Relaxed point defects in Sr3WO6 (Cc)

Each is one defect in a periodic cell, named by the atoms that it adds and removes. Nearby atoms may have rearranged, and its site needn't be the most stable one. Unless it was free, the lattice is the bulk crystal's, which may come from another functional.

One O vacancy (O35Sr18W6, charge +2), loosely relaxed in r2SCAN:
59
Lattice="-10.0742 0 0.012 -5.0371 8.8463 0.006 3.2469 0 -9.6506" pbc="T T T"
Sr -6.802 1.165 -9.556
Sr -2.3 4 -9.545
Sr -7.524 7.639 -9.217
O -9.998 8.41 -8.872
O -1.73 1.716 -8.697
Sr -8.702 4.246 -8.598
O -6.282 5.562 -8.521
O -1.438 6.204 -8.524
Sr -3.946 7.088 -8.473
O 0.986 1.699 -8.246
O -6.238 2.937 -8.074
O -3.882 4.357 -7.889
Sr -3.996 1.681 -7.783
O -5.784 8.481 -7.448
O -8.986 6.432 -7.277
W -10.676 7.399 -7.279
O -12.28 8.448 -7.239
W -0.571 1.541 -7.142
W -5.626 4.507 -7.138
O -0.551 3.468 -6.974
O -9.756 8.741 -6.19
O -7.192 4.409 -6.076
O -4.933 5.942 -6.07
Sr -7.255 1.793 -6.035
O -2.137 1.496 -5.942
O -4.898 3.199 -5.783
Sr -2.597 4.248 -5.688
O -11.264 6.449 -5.704
Sr -7.365 7.702 -5.694
O 0.511 1.232 -5.549
Sr -9.384 4.827 -5.338
Sr -3.592 7.734 -4.955
Sr -4.506 1.405 -4.314
O -6.864 0.262 -3.925
Sr -5.747 4.873 -3.893
O -8.144 6.196 -3.651
Sr -0.875 1.433 -3.541
O -5.753 7.487 -3.49
O -6.91 2.773 -3.368
O -2.908 2.988 -3.348
O -10.658 4.472 -3.325
O -3.135 5.667 -3.305
Sr -10.571 7.132 -3.18
O -2.967 0.012 -3.138
W -7.238 1.326 -2.297
W -2.176 4.347 -2.283
W -7.272 7.295 -2.298
O -8.889 0.529 -2.208
O -5.774 0.481 -1.593
O -6.464 5.707 -1.523
O -11.155 2.996 -1.259
Sr -9.023 4.533 -1.21
O -11.617 5.849 -1.155
Sr -4.075 6.955 -1.201
O -8.811 7.129 -1.188
Sr -3.339 1.373 -0.882
O -3.464 4.012 -0.939
O -6.464 8.378 -0.939
O -7.579 2.418 -0.809

One O vacancy (O35Sr18W6), loosely relaxed in r2SCAN:
59
Lattice="-10.0742 0 0.012 -5.0371 8.8463 0.006 3.2469 0 -9.6506" pbc="T T T"
Sr -6.847 1.205 -9.618
Sr -7.599 7.37 -9.198
O -5.619 5.558 -8.756
O -10.061 8.303 -8.815
Sr -8.998 4.094 -8.64
O 0.823 1.477 -8.441
O -1.76 2.308 -8.418
O -1.512 6.05 -8.361
Sr -3.966 7.386 -8.434
O -6.54 3.131 -8.06
Sr -4.053 1.586 -7.813
O -6.101 8.55 -7.73
O -8.986 6.241 -7.314
W -5.56 4.548 -7.199
W -10.645 7.323 -7.205
W -0.572 1.452 -7.119
O -12.15 8.49 -7.107
O -0.018 3.218 -6.521
O -4.424 5.836 -6.338
O -9.544 8.558 -6.203
Sr -2.425 4.193 -6.003
O -2.083 1.461 -5.913
Sr -7.374 1.997 -5.875
O -4.881 3.043 -5.863
O 0.486 0.724 -5.725
O -6.849 4.6 -5.696
Sr -7.207 7.543 -5.732
O -11.214 6.406 -5.614
Sr -9.136 4.909 -5.1
Sr -3.378 7.642 -4.864
Sr -4.277 1.323 -4.373
O -6.704 0.502 -3.951
Sr -5.388 4.648 -3.756
O -8.424 6.753 -3.709
Sr -0.557 1.617 -3.612
O -2.889 3.248 -3.641
O -5.791 7.358 -3.621
O -8.184 2.77 -3.43
O -10.659 4.602 -3.279
O -3.034 5.878 -3.154
Sr -10.715 7.203 -3.008
O -2.583 0.382 -2.882
O -5.624 2.533 -2.388
W -7.267 1.484 -2.312
W -2.194 4.327 -2.315
W -7.236 7.426 -2.338
O -8.848 0.421 -2.223
O -6.753 5.614 -1.794
O -1.256 2.919 -1.362
Sr -9.061 4.507 -1.361
O -6.228 0.181 -1.332
O -8.782 7.463 -1.188
O -3.632 4.16 -1.065
Sr -3.995 6.978 -1.12
O -11.512 5.662 -1.013
Sr -3.86 1.315 -0.931
O -6.182 8.094 -0.888
O -7.797 2.413 -0.691
Sr -5.884 4.059 -0.172

One O vacancy (O35Sr18W6, charge +1, atomic moments summing to 0.7 μB), loosely relaxed in r2SCAN:
59
Lattice="-10.0742 0 0.012 -5.0371 8.8463 0.006 3.2469 0 -9.6506" pbc="T T T"
Sr -6.837 1.23 -9.623
Sr -7.62 7.35 -9.218
O -10.063 8.291 -8.818
Sr -9.061 4.091 -8.656
O -5.705 5.522 -8.702
Sr -4.001 7.398 -8.454
O 0.826 1.43 -8.42
O -1.726 2.359 -8.395
O -1.5 6.031 -8.359
O -6.563 3.11 -7.983
Sr -3.995 1.505 -7.863
O -6.172 8.557 -7.73
O -8.979 6.239 -7.314
W -10.645 7.302 -7.212
W -0.582 1.434 -7.118
W -5.584 4.525 -7.145
O -12.167 8.458 -7.106
O 0.067 3.158 -6.487
O -4.297 5.766 -6.429
O -9.566 8.574 -6.203
O -4.8 3.087 -5.992
O -2.093 1.494 -5.909
Sr -7.472 1.878 -5.92
Sr -2.342 4.177 -5.942
O 0.435 0.643 -5.719
O -6.779 4.827 -5.722
Sr -7.255 7.647 -5.658
O -11.18 6.398 -5.607
Sr -9.112 4.897 -5.101
Sr -3.373 7.584 -4.9
Sr -4.333 1.366 -4.389
O -6.733 0.504 -3.95
Sr -5.379 4.687 -3.678
Sr -0.565 1.619 -3.606
O -2.981 3.267 -3.629
O -8.425 6.667 -3.65
O -5.781 7.327 -3.585
O -8.156 2.793 -3.468
O -10.7 4.517 -3.347
O -3.031 5.89 -3.158
O -2.637 0.337 -2.97
Sr -10.72 7.209 -3.023
O -5.632 2.553 -2.389
W -7.274 1.5 -2.317
W -2.208 4.321 -2.322
W -7.241 7.428 -2.321
O -8.865 0.472 -2.195
O -6.733 5.635 -1.733
O -1.311 2.897 -1.361
Sr -9.058 4.544 -1.418
O -6.228 0.207 -1.336
O -8.773 7.465 -1.151
O -3.658 4.195 -1.077
O -11.478 5.637 -1.056
Sr -4.021 7.005 -1.139
Sr -3.838 1.323 -0.961
O -6.205 8.156 -0.9
O -7.801 2.457 -0.689
Sr -5.875 4.059 -0.168

N in place of one O atom (NO35Sr18W6, charge +1), loosely relaxed in r2SCAN:
60
Lattice="-10.0742 0 0.012 -5.0371 8.8463 0.006 3.2469 0 -9.6506" pbc="T T T"
Sr -6.808 1.177 -9.561
Sr -7.58 7.558 -9.244
O -10.049 8.348 -8.846
O -1.71 1.937 -8.595
Sr -8.809 4.212 -8.602
O -6.226 5.572 -8.553
Sr -3.929 7.064 -8.469
O -1.452 6.101 -8.427
O 0.98 1.628 -8.262
O -3.904 4.25 -8.057
O -6.419 2.982 -8.003
Sr -4.009 1.636 -7.805
O -5.855 8.481 -7.615
O -8.989 6.371 -7.287
W -5.589 4.505 -7.181
W -10.669 7.352 -7.234
O -12.259 8.422 -7.168
W -0.555 1.486 -7.118
O -0.294 3.363 -6.718
O -4.633 5.906 -6.18
O -9.694 8.681 -6.187
Sr -7.32 1.807 -5.994
O -7.019 4.771 -5.987
O -2.118 1.436 -5.948
O -4.907 3.156 -5.864
Sr -2.501 4.288 -5.937
Sr -7.304 7.613 -5.768
O 0.501 0.988 -5.579
O -11.209 6.424 -5.629
Sr -9.251 4.848 -5.19
Sr -3.498 7.695 -4.887
Sr -4.42 1.416 -4.326
O -6.783 0.378 -3.937
Sr -5.559 4.929 -3.938
O -8.289 6.456 -3.673
Sr -0.842 1.463 -3.584
O -2.84 3.164 -3.581
O -5.818 7.493 -3.586
N -7.47 2.989 -3.303
O -10.602 4.555 -3.228
O -3.111 5.785 -3.213
Sr -10.629 7.176 -3.088
O -2.871 0.206 -2.98
O -6.025 2.859 -2.793
O -8.921 0.424 -2.271
W -7.33 1.339 -2.289
W -2.178 4.337 -2.307
W -7.279 7.357 -2.319
O -6.494 5.731 -1.627
O -5.885 0.417 -1.487
O -11.224 2.924 -1.323
Sr -9.008 4.497 -1.276
O -8.801 7.186 -1.174
O -11.64 5.78 -1.072
Sr -4.104 6.914 -1.112
O -3.511 3.959 -1.01
O -6.392 8.316 -0.903
Sr -3.42 1.279 -0.805
O -7.769 2.26 -0.661
Sr -5.741 3.844 -0.258

N in place of one O atom (NO35Sr18W6, charge +3), loosely relaxed in r2SCAN:
60
Lattice="-10.0742 0 0.012 -5.0371 8.8463 0.006 3.2469 0 -9.6506" pbc="T T T"
Sr -2.353 4.037 -9.634
Sr -6.866 1.11 -9.491
Sr -7.565 7.547 -9.154
O -10.013 8.389 -8.867
O -1.694 1.913 -8.613
Sr -8.848 4.259 -8.574
O -6.275 5.637 -8.395
O -1.387 6.099 -8.415
Sr -3.939 7.061 -8.436
O 1.031 1.717 -8.208
O -6.273 3.019 -8.112
O -3.888 4.369 -7.945
Sr -3.97 1.678 -7.802
O -5.779 8.523 -7.626
O -8.969 6.409 -7.247
W -10.636 7.4 -7.237
O -12.255 8.44 -7.234
W -0.548 1.513 -7.093
W -5.592 4.509 -7.096
O -0.381 3.403 -6.74
Sr -7.305 1.831 -6.163
O -9.71 8.744 -6.229
O -4.764 5.969 -6.064
O -2.089 1.392 -5.923
O -7.053 4.53 -5.916
O -4.843 3.166 -5.831
Sr -2.49 4.353 -5.846
Sr -7.124 7.527 -5.77
O 0.544 1.027 -5.569
O -11.231 6.53 -5.612
Sr -9.296 4.904 -5.22
Sr -3.456 7.724 -4.899
Sr -4.217 1.359 -4.428
O -6.708 0.76 -3.9
Sr -5.404 4.908 -3.864
O -8.249 6.513 -3.734
O -8.29 3.043 -3.593
O -2.814 3.174 -3.576
Sr -0.769 1.462 -3.544
O -5.741 7.461 -3.524
N -7.086 2.846 -3.307
O -10.552 4.602 -3.173
O -3.019 5.802 -3.226
Sr -10.563 7.11 -3.077
O -2.813 0.196 -2.897
W -2.124 4.33 -2.292
W -7.251 7.311 -2.312
O -8.815 0.285 -2.151
W -7.259 1.187 -2.11
O -6.519 5.61 -1.675
O -5.863 0.302 -1.42
O -11.226 2.893 -1.316
O -8.789 7.099 -1.179
O -3.533 3.967 -1.06
Sr -4.072 6.859 -1.1
Sr -9.098 4.567 -1.029
O -11.619 5.75 -1.01
O -6.362 8.218 -0.861
Sr -3.325 1.3 -0.753
O -7.572 2.462 -0.823

N in place of one O atom (NO35Sr18W6, atomic moments summing to 0.7 μB), loosely relaxed in r2SCAN:
60
Lattice="-10.0742 0 0.012 -5.0371 8.8463 0.006 3.2469 0 -9.6506" pbc="T T T"
Sr -6.829 1.198 -9.59
Sr -7.62 7.506 -9.209
O -10.069 8.347 -8.835
Sr -8.805 4.166 -8.601
O -1.727 2.058 -8.54
O -6.193 5.568 -8.507
Sr -3.951 7.132 -8.453
O 0.914 1.545 -8.374
O -1.454 6.084 -8.42
O -3.909 4.194 -8.021
O -6.487 3 -7.946
Sr -4.023 1.617 -7.835
O -5.95 8.483 -7.676
O -8.99 6.323 -7.294
W -10.657 7.338 -7.217
W -0.551 1.45 -7.146
W -5.568 4.501 -7.134
O -12.234 8.424 -7.14
O -0.114 3.275 -6.617
O -4.551 5.889 -6.172
O -9.628 8.634 -6.207
O -2.1 1.477 -5.955
Sr -2.425 4.251 -6.003
Sr -7.365 1.817 -5.926
O -6.93 4.853 -5.875
O -4.922 3.109 -5.843
O 0.474 0.801 -5.659
Sr -7.202 7.555 -5.744
O -11.219 6.409 -5.63
Sr -9.193 4.888 -5.126
Sr -3.431 7.649 -4.834
Sr -4.316 1.36 -4.346
O -6.7 0.414 -3.952
Sr -5.447 4.754 -3.823
O -8.364 6.645 -3.686
Sr -0.685 1.592 -3.619
O -2.821 3.22 -3.612
O -5.773 7.369 -3.57
N -8.013 2.885 -3.463
O -10.616 4.629 -3.227
O -3.101 5.818 -3.154
Sr -10.665 7.208 -3.01
O -2.67 0.304 -2.921
O -5.687 2.648 -2.551
O -8.864 0.495 -2.308
W -7.246 1.465 -2.327
W -2.165 4.345 -2.291
W -7.234 7.383 -2.317
O -6.627 5.639 -1.7
O -6.003 0.273 -1.401
O -11.192 2.957 -1.334
Sr -8.999 4.498 -1.301
Sr -4.044 6.973 -1.115
O -8.754 7.286 -1.141
O -3.495 3.988 -0.992
O -11.61 5.765 -1.035
Sr -3.66 1.307 -0.896
O -6.25 8.179 -0.877
O -7.76 2.33 -0.669
Sr -5.748 3.912 -0.257

N in place of one O atom (NO35Sr18W6, charge +2, atomic moments summing to 0.7 μB), loosely relaxed in r2SCAN:
60
Lattice="-10.0742 0 0.012 -5.0371 8.8463 0.006 3.2469 0 -9.6506" pbc="T T T"
Sr -6.826 1.153 -9.569
Sr -7.576 7.553 -9.182
O -10.046 8.365 -8.85
O -1.722 1.869 -8.638
Sr -8.821 4.232 -8.593
O -6.255 5.622 -8.494
Sr -3.936 7.068 -8.473
O -1.447 6.106 -8.426
O 0.99 1.67 -8.243
O -6.348 3.004 -8.108
O -3.91 4.295 -8.044
Sr -4.008 1.655 -7.815
O -5.805 8.491 -7.557
O -9 6.386 -7.265
W -5.602 4.513 -7.167
W -10.676 7.37 -7.241
O -12.28 8.424 -7.197
W -0.566 1.507 -7.116
O -0.396 3.405 -6.793
O -9.72 8.712 -6.201
Sr -7.307 1.812 -6.134
O -4.721 5.923 -6.143
O -2.13 1.426 -5.952
O -7.086 4.588 -6.008
O -4.895 3.163 -5.881
Sr -2.534 4.328 -5.902
Sr -7.318 7.635 -5.757
O 0.519 1.102 -5.556
O -11.231 6.47 -5.622
Sr -9.311 4.85 -5.229
Sr -3.521 7.733 -4.907
Sr -4.375 1.435 -4.378
O -6.804 0.529 -3.95
Sr -5.576 4.97 -3.938
O -8.232 6.397 -3.697
Sr -0.869 1.418 -3.561
O -2.797 3.153 -3.592
O -5.812 7.531 -3.581
N -7.16 2.991 -3.238
O -10.556 4.566 -3.195
O -3.071 5.781 -3.235
Sr -10.595 7.149 -3.12
O -2.934 0.161 -2.991
O -5.887 2.833 -2.712
W -2.155 4.335 -2.317
W -7.283 7.337 -2.317
O -8.857 0.301 -2.206
W -7.292 1.211 -2.221
O -6.47 5.729 -1.621
O -5.931 0.268 -1.445
O -11.236 2.887 -1.34
O -8.805 7.135 -1.184
Sr -9.094 4.56 -1.129
O -11.602 5.766 -1.057
Sr -4.081 6.862 -1.105
O -3.493 3.989 -1.017
O -6.421 8.329 -0.915
Sr -3.381 1.315 -0.817
O -7.76 2.348 -0.804
Sr -5.684 3.909 -0.174

N in place of one O atom (NO35Sr18W6, charge -1), loosely relaxed in r2SCAN:
60
Lattice="-10.0742 0 0.012 -5.0371 8.8463 0.006 3.2469 0 -9.6506" pbc="T T T"
Sr -6.918 1.139 -9.593
Sr -7.721 7.535 -9.165
O -10.124 8.36 -8.855
O -1.737 2.183 -8.52
Sr -8.828 4.213 -8.527
O 0.883 1.613 -8.394
O -1.43 6.073 -8.426
Sr -3.988 7.09 -8.449
O -6.469 5.616 -8.322
N -4.017 4.367 -8.163
O -6.479 2.938 -7.975
Sr -4.045 1.65 -7.916
O -5.964 8.543 -7.785
W -5.524 4.449 -7.184
O -9.034 6.39 -7.201
W -10.709 7.378 -7.205
O -12.344 8.385 -7.164
W -0.564 1.466 -7.144
O -0.081 3.265 -6.525
O -9.812 8.772 -6.289
Sr -2.407 4.242 -6.105
O -4.693 5.966 -6.109
O -2.116 1.483 -6.002
Sr -7.368 1.883 -5.905
O -4.806 3.115 -5.853
Sr -6.919 7.265 -5.859
O 0.448 0.738 -5.698
O -6.983 4.649 -5.741
O -11.268 6.429 -5.614
Sr -9.19 4.938 -5.044
Sr -3.395 7.639 -4.821
Sr -4.15 1.288 -4.403
O -6.644 0.463 -3.988
Sr -5.409 4.655 -3.852
O -8.406 6.957 -3.844
O -2.659 3.228 -3.655
Sr -0.511 1.63 -3.585
O -8.148 2.699 -3.546
O -5.745 7.308 -3.547
O -3.046 5.798 -3.16
O -10.502 4.731 -3.08
Sr -10.694 7.228 -2.975
O -2.536 0.393 -2.774
O -5.565 2.523 -2.51
W -7.228 1.488 -2.389
W -7.249 7.387 -2.367
O -8.777 0.361 -2.287
W -2.102 4.337 -2.279
O -6.804 5.546 -1.874
O -6.134 0.23 -1.377
O -11.147 2.969 -1.309
O -8.793 7.242 -1.189
Sr -4.006 6.976 -1.146
O -3.464 3.979 -1.02
Sr -9.065 4.583 -1.019
O -11.639 5.772 -0.967
Sr -3.767 1.314 -0.883
O -6.24 8.024 -0.855
O -7.76 2.405 -0.789
Sr -5.736 3.964 -0.355
